Relaxed structures: Im-3m Cs(110) on C2/m CuAl(11-2)

2 cells of Cs(110) on 1 of CuAl(11-2), with [001] along [1-10]; the film is strained by +2.3% and −2.0% in the plane and +0.5% along its normal. The learned potential PET-MAD placed the film on the substrate, for up to three pairs of terminations. DFT then relaxed up to 6 Å on each side of the interface, with the rest of the substrate held and the rest of the film rigid, and the same atoms of each slab alone.

The interface (Al25Cs6Cu25), relaxed in r2SCAN+rVV10:
56
Lattice="6.3022 0 0 0.0101 8.5358 0 0 0 35.84" pbc="T T F"
Cu 6.159 2.553 6.551
Cu 1.83 1.187 6.935
Al 1.92 3.657 7.09
Al 1.249 7.318 7.238
Al 3.72 8.312 7.295
Cu 3.179 5.827 7.38
Cu 3.994 2.217 7.645
Al 5.208 4.437 7.653
Al 6.101 0.803 8.202
Cu 5.325 6.84 8.23
Cu 1.034 5.375 8.715
Cu 3.105 4.062 9.296
Al 2.356 1.536 9.385
Al 3.083 6.561 9.713
Cu 4.448 0.136 9.86
Al 4.907 2.659 9.955
Cu 5.301 5.136 10.173
Al 0.378 7.273 10.263
Cu 0.333 1.229 10.736
Al 1.137 3.747 10.665
Cu 2.388 8.36 11.278
Al 3.638 4.455 11.83
Cu 4.421 6.973 11.803
Al 4.406 0.922 12.219
Cu 5.765 3.048 12.343
Al 6.196 5.558 12.506
Cu 0.324 8.068 12.669
Al 1.673 1.658 12.792
Cu 1.665 4.133 13.247
Al 2.468 6.65 13.207
Cu 3.692 2.755 13.749
Cu 5.715 1.328 14.33
Al 4.954 7.365 14.383
Al 5.7 3.828 14.751
Cu 0.763 5.949 14.86
Al 1.218 8.445 15.029
Cu 1.567 2.408 15.22
Al 2.945 4.506 15.396
Al 3.739 1.09 15.707
Cu 2.98 7.007 15.747
Cu 5.009 5.718 16.36
Cu 0.703 4.275 16.843
Al 6.286 1.43 17.021
Cu 2.111 0.29 17.349
Al 0.756 6.785 17.295
Al 4.709 3.582 17.462
Al 2.251 2.765 17.825
Cu 2.82 5.319 17.759
Al 4.238 7.438 18.014
Cu 4.173 1.327 18.175
Cs 5.814 4.687 20.505
Cs 1.309 0.116 20.614
Cs 1.969 3.774 25.011
Cs 5.125 8.041 25.011
Cs 5.121 3.772 29.385
Cs 1.975 8.04 29.385

The strained slab of Im-3m Cs(110) alone (Cs6), relaxed in r2SCAN+rVV10:
6
Lattice="6.3022 0 0 0.0101 8.5358 0 0 0 22.4" pbc="T T F"
Cs 5.992 1.212 6.822
Cs 2.856 5.474 6.792
Cs 2.792 1.069 11.234
Cs 5.948 5.337 11.234
Cs 5.944 1.067 15.608
Cs 2.798 5.335 15.608

The interface (Al25Cs6Cu25), relaxed in r2SCAN+rVV10:
56
Lattice="6.3022 0 0 0.0101 8.5358 0 0 0 35.84" pbc="T T F"
Cu 1.863 1.138 6.691
Al 1.257 7.365 7.026
Al 3.765 8.29 7.022
Al 1.709 3.488 7.069
Cu 3.208 5.741 7.127
Cu 3.946 2.247 7.402
Al 5.293 4.324 7.477
Al 6.083 1.038 7.822
Cu 5.335 6.806 7.965
Cu 1.04 5.389 8.437
Cu 3.118 4.082 9.072
Al 2.361 1.5 9.161
Al 3.103 6.582 9.43
Cu 4.489 0.141 9.567
Al 4.886 2.647 9.73
Cu 5.31 5.143 9.939
Al 0.384 7.286 9.989
Al 1.127 3.74 10.392
Cu 0.33 1.224 10.476
Cu 2.393 8.35 11.022
Cu 4.432 6.975 11.544
Al 3.638 4.455 11.573
Al 4.406 0.922 11.962
Cu 5.765 3.048 12.085
Al 6.196 5.558 12.248
Cu 0.324 8.068 12.411
Al 1.673 1.658 12.535
Al 2.45 6.661 12.924
Cu 1.668 4.144 12.951
Cu 3.699 2.766 13.495
Cu 5.705 1.351 14.072
Al 4.948 7.308 14.075
Al 5.672 3.854 14.543
Cu 0.784 5.912 14.621
Al 1.167 8.433 14.797
Cu 1.576 2.46 14.897
Al 3.001 4.559 15.1
Al 3.655 1.089 15.403
Cu 3.019 7.067 15.501
Cu 5.025 5.715 16.193
Cu 5.484 8.166 16.481
Al 6.229 1.889 16.68
Cu 0.675 4.252 16.661
Cu 1.914 0.394 17.093
Al 0.985 6.643 17.095
Al 2.408 2.774 17.386
Cu 2.896 5.177 17.473
Cu 4.157 1.28 17.884
Al 4.853 3.791 17.951
Al 3.717 7.363 18.039
Cs 0.315 0.43 20.247
Cs 2.031 4.63 20.685
Cs 2.757 1.024 24.909
Cs 5.913 5.292 24.909
Cs 5.909 1.023 29.283
Cs 2.763 5.291 29.283

The interface (Al25Cs6Cu25), relaxed in r2SCAN+rVV10:
56
Lattice="6.3022 0 0 0.0101 8.5358 0 0 0 35.84" pbc="T T F"
Al 3.729 8.333 6.707
Cu 3.199 5.82 6.82
Al 1.278 7.46 6.907
Al 1.531 3.224 7.114
Cu 3.858 2.219 7.213
Al 5.266 4.297 7.204
Al 6.042 1.057 7.514
Cu 5.325 6.798 7.679
Cu 1.033 5.372 8.171
Al 2.221 1.096 8.645
Cu 3.146 4.152 8.755
Al 3.09 6.616 9.146
Cu 4.483 0.145 9.288
Al 4.819 2.637 9.492
Cu 5.314 5.143 9.677
Al 0.372 7.294 9.712
Al 1.15 3.696 10.099
Cu 0.32 1.233 10.197
Cu 2.389 8.354 10.778
Al 3.626 4.461 11.31
Cu 4.427 6.976 11.267
Al 4.406 0.922 11.684
Cu 5.765 3.048 11.807
Al 6.196 5.558 11.97
Cu 0.324 8.068 12.133
Al 1.673 1.658 12.257
Al 2.45 6.661 12.646
Cu 1.668 4.144 12.673
Cu 3.688 2.76 13.218
Cu 5.719 1.337 13.764
Al 4.939 7.377 13.847
Al 5.69 3.815 14.24
Cu 0.762 5.948 14.317
Al 1.206 8.45 14.519
Cu 1.607 2.429 14.639
Al 2.959 4.517 14.886
Al 3.739 1.1 15.179
Cu 2.97 7.028 15.265
Cu 5.001 5.697 15.79
Al 6.292 1.663 16.344
Cu 0.726 4.254 16.304
Al 0.737 6.718 16.741
Cu 2.08 0.362 16.866
Al 4.782 3.689 17.173
Al 2.33 2.78 17.259
Cu 2.869 5.282 17.293
Al 4.281 7.387 17.523
Cu 4.275 1.331 17.602
Cu 0.011 0.002 18.21
Cu 2.127 7.204 18.639
Cs 6.112 5.199 20.137
Cs 3.112 1.117 20.756
Cs 6.179 1.722 24.826
Cs 3.033 5.989 24.826
Cs 3.029 1.72 29.2
Cs 6.185 5.988 29.2
